Relaxed structures from a DFT study of an O vacancy near the interface of amorphous HfO2 on amorphous In3GaZn2O8

They can include metastable forms and reference structures, such as a clean host or a free molecule. Learned potentials proposed many of the starting structures, and made any amorphous part.

A periodic cell (Ga20Hf80In60O319Zn40), relaxed in HSE06:
519
Lattice="11 11 0 -11 11 0 0 0 26.6804" pbc="T T T"
O -5.775 14.407 0.068
In 1.644 9.316 0.258
O 4.333 16.764 0.324
In 1.733 20.245 0.263
O 4.312 5.928 0.358
O -5.961 10.996 0.515
O 3.398 8.362 0.599
O 5.027 11.001 0.567
Ga 0.854 4.111 0.747
O -7.511 8.285 0.723
Ga 0.802 15.091 0.746
O -0.484 5.422 0.908
O -0.538 16.391 0.9
In -1.364 1.859 0.953
In -1.37 12.827 0.961
O 0.359 7.841 1.133
Zn -5.994 12.809 1.131
Zn 5.061 12.87 1.109
O 0.443 18.763 1.087
O -3.969 5.303 1.427
Zn -4.115 7.382 1.409
Zn 6.943 7.528 1.367
O 7.449 9.659 1.444
O -3.978 16.469 1.428
O -3.603 9.697 1.469
O -2.17 7.366 1.563
O -2.106 18.395 1.577
In -1.417 9.405 1.797
In -1.375 20.43 1.782
O 0.608 2.622 1.91
O 1.969 5.121 1.929
O 0.667 10.268 1.906
In 1.896 11.979 1.945
O 0.573 13.609 1.911
O 0.693 21.204 1.898
In -6.151 9.519 1.982
In 4.826 9.46 2.031
In -9.126 11.953 1.967
Zn -5.227 15.133 2.031
O 1.919 16.075 1.958
In 3.65 17.528 2.099
In 3.773 6.76 2.164
In -2.096 5.285 2.347
Zn -3.803 11.441 2.313
Zn 7.195 11.41 2.266
Ga 0.751 6.487 2.379
O 3.558 13.185 2.435
Zn 5.929 15.134 2.442
In -2.135 16.287 2.367
Ga 0.723 17.468 2.404
O -1.789 11.423 2.478
O 9.224 11.432 2.472
O -7.47 13.17 2.464
O -4.578 13.303 2.477
O 6.449 13.294 2.5
O -1.823 3.222 2.769
O -5.627 7.623 2.756
O -1.857 14.232 2.788
O -7.903 10.416 2.933
O 3.081 10.453 2.938
Zn 3.04 3.923 3.199
O 4.68 5.125 3.337
O 2.101 7.413 3.256
Zn 3.008 14.842 3.271
O 2.111 18.363 3.27
O 4.599 16.047 3.441
O 5.762 10.741 3.549
O -0.498 5.998 3.637
O -5.26 10.719 3.559
O -0.526 16.99 3.646
In 1.491 9.297 3.694
In 1.518 20.251 3.704
Zn 4.2 11.873 3.845
O -0.778 9.127 3.889
Zn -6.816 11.866 3.867
O -0.767 20.11 3.888
In 0.022 3.368 3.994
Zn 7.766 13.431 3.96
Zn -3.336 13.499 3.953
In -0.021 14.371 4.005
O -3.098 5.633 4.242
O 0.66 1.277 4.298
O 0.63 12.303 4.317
O -3.086 16.628 4.301
In 9.924 11.135 4.513
In -1.1 11.152 4.52
O 7.147 8.093 4.629
In -1.826 18.409 4.638
O 1.879 4.016 4.716
In 5.765 6.46 4.7
In -5.246 6.583 4.663
In -1.779 7.398 4.661
O 1.832 15.011 4.753
O -3.742 8.104 4.865
O -3.037 11.698 4.932
O 7.99 11.667 4.939
In -4.392 9.942 5.324
In 6.586 9.917 5.303
O -7.551 12.304 5.537
O 3.441 12.315 5.511
O -1.185 3.675 5.631
O 3.82 6.873 5.66
O 1.817 9.285 5.742
O -3.936 14.103 5.713
O 7.071 14.087 5.68
O -1.18 14.683 5.673
O 3.814 17.906 5.676
Ga -2.908 4.647 5.845
O -9.191 9.281 5.755
Ga -2.877 15.634 5.897
In 2.587 5.23 6.232
In 2.595 16.257 6.222
O -4.689 5.507 6.345
O -6.284 9.7 6.329
O 4.704 9.692 6.308
In -9.492 12.074 6.259
In 1.5 12.107 6.256
O -4.661 16.506 6.41
O -1.115 7.895 6.548
Ga 3.322 8.444 6.494
Ga -7.673 8.462 6.524
O -0.382 11.018 6.527
O 10.62 11.008 6.521
O -1.195 18.915 6.536
Ga -6.757 11.391 6.939
Ga 4.23 11.389 6.906
In 7.607 12.394 6.941
Zn -5.488 14.576 6.921
Zn 5.508 14.583 6.871
Zn 0.287 9.156 6.97
In -3.381 12.414 6.952
Zn 0.255 20.138 6.961
O 7.405 10.317 7.179
O -3.574 10.351 7.203
O -5.44 12.556 7.413
O 5.551 12.55 7.388
O 3.837 4.26 7.514
O -2.196 5.281 7.453
O 1.008 5.475 7.489
O 3.831 15.249 7.489
O -2.186 16.271 7.508
O 1.016 16.503 7.49
In -0.439 3.939 7.663
In -0.414 14.953 7.693
O 0.834 2.215 7.917
Ga -1.858 7.014 7.937
O -8.285 11.255 7.927
O 2.714 11.264 7.912
O 0.841 13.226 7.93
Ga -1.871 18.015 7.954
O -1.939 2.279 8.058
O -1.931 13.293 8.078
Zn -4.639 6.037 8.166
O 2.802 8.083 8.23
Zn -4.65 17.031 8.224
O 2.816 19.088 8.256
In -0.711 11.557 8.574
In 10.289 11.555 8.568
O -3.467 7.534 8.736
O 7.524 7.536 8.754
O -4.679 15.058 8.846
O 6.326 15.063 8.803
O 0.452 20.732 8.848
O 0.462 9.743 8.858
Zn 1.467 6.698 8.973
Zn 1.47 17.706 8.984
In -3.973 9.643 9.088
In 7.016 9.64 9.083
O -0.596 6.992 9.285
O -0.6 18.002 9.29
Zn -5.573 12.31 9.432
Zn 5.41 12.303 9.405
Zn -8.88 12.899 9.357
Zn 2.127 12.9 9.362
In -8.409 9.756 9.534
In 2.602 9.756 9.521
In 4.297 15.449 9.537
In 4.291 4.443 9.572
O -5.983 10.376 9.575
O 5.006 10.37 9.57
In -2.99 3.333 9.739
O -1.972 10.023 9.738
O 9.02 10.021 9.728
O -3.708 12.238 9.738
O 7.279 12.225 9.712
O -0.978 4.205 9.784
O -5.736 6.398 9.825
In -2.976 14.338 9.758
O -0.961 15.212 9.81
O 5.258 6.398 9.86
O -7.028 13.429 9.888
O 3.979 13.44 9.886
O 2.645 5.638 10.251
Ga -0.508 8.778 10.254
O 2.655 16.636 10.252
Ga -0.513 19.781 10.257
O -0.591 1.172 10.52
O -0.581 12.18 10.524
O 1.318 8.022 10.704
O -8.701 11.418 10.745
O 2.312 11.42 10.741
O 1.317 19.024 10.706
Ga -1.21 5.878 10.771
Ga -1.206 16.885 10.786
In -4.001 7.031 10.981
In 6.997 7.039 11.011
In 3.775 18.16 11.13
O 1.638 2.939 11.181
O -2.999 5.245 11.159
In 3.76 7.158 11.152
O -4.362 9.048 11.159
O 6.638 9.058 11.16
In 8.504 11.557 11.245
O 1.646 13.941 11.193
O -2.995 16.252 11.173
O -1.843 7.638 11.319
In -2.479 11.562 11.259
O -1.842 18.645 11.33
O -7.431 9.124 11.539
O 3.565 9.127 11.538
Ga -5.842 10.11 11.536
Ga 5.153 10.111 11.536
In -0.403 3.004 11.575
In -0.392 14.008 11.594
O -2.501 2.682 11.758
Zn 0.754 11.364 11.847
O -2.487 13.688 11.779
Zn -10.257 11.365 11.852
In -7.452 12.895 11.921
In 3.557 12.902 11.922
O 4.039 4.051 12.102
In 2.02 4.758 12.104
O -0.211 9.669 12.08
O 4.04 15.049 12.112
In 2.029 15.763 12.111
O -0.208 20.667 12.082
O -0.137 5.205 12.16
O -5.586 11.867 12.22
O 5.419 11.865 12.218
O -0.127 16.219 12.174
O -5.598 6.733 12.542
O 5.399 6.735 12.56
In 1.311 8.308 12.778
In 1.317 19.305 12.782
Zn -2.959 4.19 12.899
Zn -2.959 15.194 12.913
O -2.947 10.681 13.03
O 8.06 10.686 13.03
In -1.889 8.778 13.075
In -1.882 19.783 13.087
O -0.178 1.505 13.158
O 2.588 6.576 13.156
O -0.172 12.496 13.163
O 2.593 17.58 13.169
Ga 4.966 5.077 13.274
Ga 4.97 16.082 13.271
O -8.385 11.995 13.566
O 2.621 11.999 13.566
O -5.796 9.849 13.674
O 5.204 9.846 13.674
O -0.309 7.472 13.849
O -4.615 15.082 13.806
O 6.39 15.086 13.8
O 1.231 3.917 13.948
O -0.304 18.479 13.861
Zn -5.132 8.039 13.975
Zn 5.868 8.039 13.991
O 1.23 14.921 13.957
O -3.274 7.729 14.097
O 7.728 7.73 14.099
Hf -4.642 11.412 14.212
Hf 6.359 11.408 14.211
Zn -7.625 10.359 14.334
Zn 3.374 10.359 14.33
O -1.807 4.579 14.412
Hf -0.034 5.563 14.363
O -1.806 15.588 14.422
Hf -0.03 16.569 14.375
O 2.235 8.761 14.635
O 2.233 19.761 14.647
Hf 1.192 2.021 14.688
Zn -1.207 11.724 14.71
Zn 9.787 11.731 14.699
Hf 1.194 13.019 14.689
O 4.312 5.294 15.007
O 4.319 16.299 15.007
O -5.791 12.924 15.104
O 5.215 12.924 15.097
Hf 3.125 6.994 15.339
Hf 3.132 17.995 15.343
O -10.508 10.949 15.393
O 0.497 10.946 15.398
O -2.927 11.462 15.389
O 8.074 11.455 15.391
Zn -2.709 6.719 15.574
Zn -2.712 17.716 15.579
O -0.553 2.438 15.667
O -6.108 7.975 15.671
O 4.886 7.971 15.681
O -0.552 13.439 15.668
O 1.481 5.899 15.806
Hf -5.183 14.898 15.782
Hf 5.826 14.899 15.773
O 1.485 16.913 15.823
O -0.992 5.948 16.243
O -5.134 10.77 16.189
O 5.864 10.765 16.185
O -8.537 13.371 16.234
O 2.467 13.376 16.233
O -7.879 10.718 16.289
O 3.125 10.714 16.289
O -0.994 16.95 16.255
Hf -1.74 3.865 16.437
O -4.045 5.452 16.387
O -3.518 13.814 16.395
O 7.487 13.812 16.392
Hf -1.742 14.861 16.442
O -4.055 16.455 16.391
Hf -9.627 9.743 16.682
Hf 1.379 9.735 16.684
Hf 4.343 12.214 16.845
Hf -6.657 12.211 16.854
O -3.356 7.942 17.065
O 7.641 7.944 17.067
O 2.46 7.823 17.235
Hf -5.186 8.936 17.198
Hf 5.809 8.937 17.202
Hf -3.216 11.925 17.319
Hf 7.789 11.925 17.318
O -6.346 14.394 17.348
O 4.668 14.398 17.341
O 2.486 18.835 17.264
O -0.208 8.293 17.382
O -0.205 19.298 17.385
O 0.147 4.122 17.596
Hf 0.65 6.421 17.628
O 0.14 15.121 17.602
Hf 0.644 17.423 17.645
O -1.531 10.698 17.671
O 9.474 10.698 17.674
Hf 2.027 3.324 17.909
Hf 2.021 14.325 17.909
O -1.748 2.094 18.245
O -2.356 4.67 18.216
O -1.749 13.093 18.24
O -2.364 15.665 18.222
Hf -3.912 6.03 18.35
Hf -1.956 8.82 18.344
O -5.053 12.282 18.335
O 5.947 12.278 18.324
Hf -1.959 19.821 18.346
O -5.689 7.4 18.43
O 5.315 7.401 18.444
Hf -3.918 17.027 18.353
O -6.503 9.905 18.521
O 4.498 9.903 18.53
O -3.78 10.03 18.519
O 7.222 10.033 18.519
O -9.711 10.684 18.478
O 1.293 10.681 18.477
O 2.192 5.194 18.708
O -7.635 12.896 18.688
O 3.368 12.899 18.676
O 2.184 16.194 18.71
O 0.904 2.15 19.127
O 0.906 13.146 19.124
Hf -0.509 0.584 19.231
Hf -0.509 11.58 19.226
O -5.024 15.814 19.323
O 5.983 15.822 19.328
Hf -0.937 3.695 19.433
Hf -7.379 8.158 19.385
Hf 3.656 8.161 19.438
Hf 5.245 14.008 19.444
Hf -0.947 14.692 19.438
O -0.297 5.902 19.502
O -2.646 7.201 19.498
Hf -5.762 14.004 19.465
O -0.311 16.893 19.508
O -2.648 18.2 19.498
O 1.541 7.748 19.766
O 1.509 18.738 19.75
O -0.973 9.501 19.995
Hf -5.107 10.705 20.026
Hf 5.9 10.719 20.024
O -0.987 20.506 20.008
Hf -8.497 11.694 20.101
Hf 2.501 11.698 20.09
O -4.172 13.472 20.527
O 6.83 13.46 20.511
Hf 1.545 5.8 20.629
Hf 1.533 16.798 20.634
O -1.159 1.962 20.707
O -2.272 4.52 20.729
O 3.644 6.562 20.684
O -8.275 9.729 20.739
O -6.477 12.05 20.735
O 4.52 12.054 20.721
O -1.159 12.956 20.697
O -2.276 15.517 20.745
O 3.629 17.58 20.656
O 2.729 9.746 20.761
O -5.924 9.035 20.901
O 5.077 9.047 20.91
O 0.496 4.012 21.029
O -10.355 11.206 21.005
O 0.643 11.205 21.001
O 0.492 15.009 21.031
Hf -1.687 6.36 21.137
O 4.299 14.704 21.143
Hf -1.696 17.362 21.141
Hf 0.719 9.096 21.192
O -6.685 14.704 21.192
Hf 0.716 20.094 21.189
O -3.676 10.653 21.37
O 7.33 10.669 21.369
O -8.688 12.942 21.73
O 2.306 12.943 21.718
O 0.119 6.999 21.881
O 0.109 17.998 21.882
Hf -3.505 3.51 21.993
Hf -3.527 14.529 22.009
Hf 0.329 2.171 22.08
O -2.952 7.619 22.093
Hf 0.324 13.163 22.074
O -2.948 18.64 22.088
Hf 4.397 16.503 22.221
Hf 4.376 5.5 22.285
O -4.585 5.225 22.382
O -4.602 16.25 22.387
O 2.245 5.63 22.538
O 2.261 16.653 22.533
Hf -7.088 9.137 22.59
Hf 3.908 9.186 22.608
Hf -2.788 9.533 22.647
Hf 8.244 9.558 22.636
Hf -6.84 13.159 22.681
Hf 4.16 13.168 22.653
O 1.974 8.575 22.825
O -0.772 9.415 22.784
O 1.973 19.566 22.812
O -0.746 20.431 22.799
O -2.14 5.378 23.076
O -6.787 11.029 23.119
O 4.222 11.083 23.125
O -2.17 16.391 23.092
O -2.101 2.641 23.28
O -6.188 7.374 23.27
O 4.82 7.417 23.273
O -4.801 13.381 23.275
O 6.203 13.387 23.259
O -2.098 13.641 23.264
O 4.04 15.067 23.63
O 0.616 0.706 23.727
O 0.596 11.696 23.718
O -6.948 15.048 23.703
O 0.43 3.27 23.818
Hf -3.738 6.604 23.796
Hf 1.343 6.88 23.812
O 0.427 14.269 23.81
Hf -3.769 17.644 23.782
Hf 1.353 17.882 23.822
O -3.724 8.67 24.248
O 7.305 8.703 24.225
O -2.383 10.928 24.221
O 8.63 10.943 24.243
Hf -1.276 15.219 24.53
Hf -1.275 4.236 24.552
O -7.772 12.809 24.58
O 3.215 12.864 24.568
Hf -0.498 10.263 24.673
Hf -3.438 12.709 24.66
Hf 7.544 12.733 24.672
Hf -0.469 21.277 24.691
O -7.259 9.186 24.841
O 3.747 9.268 24.81
O -0.062 5.931 24.91
O -4.869 11.234 24.95
O -0.085 16.934 24.895
O -5.236 5.805 25.002
O 5.724 5.828 24.999
O 2.827 6.318 25.009
O 6.139 11.237 24.957
O 2.808 17.31 25.043
O 0.565 8.521 25.228
O 0.605 19.53 25.234
Hf 1.186 1.933 25.265
Hf -6.88 11.096 25.259
Hf 4.135 11.16 25.291
Hf 1.168 12.91 25.264
O -2.95 3.526 25.496
O -2.583 6.273 25.473
O -2.986 14.538 25.461
O -2.622 17.312 25.49
Hf -6.506 7.385 25.592
Hf 4.461 7.478 25.589
Hf 3.839 15.327 25.598
Hf 3.871 4.453 25.669
Hf 7.32 9.928 26.04
Hf -3.715 9.91 26.076
O -0.141 0.605 26.195
O -0.39 3.153 26.211
O -1.718 9.176 26.212
O -0.15 11.567 26.187
O -0.426 14.119 26.194
O -1.681 20.174 26.202
O 2.181 3.556 26.261
Zn -4.251 4.686 26.307
O 2.137 14.537 26.275
Zn -4.097 15.884 26.264
Hf -0.98 7.134 26.358
O 5.259 14.178 26.397
Hf -0.964 18.133 26.361
O -4.945 8.3 26.539
O 6.085 8.32 26.462
O -8.615 11.297 26.522
O 2.371 11.363 26.508
O -3.034 11.983 26.604
O 7.963 11.981 26.63
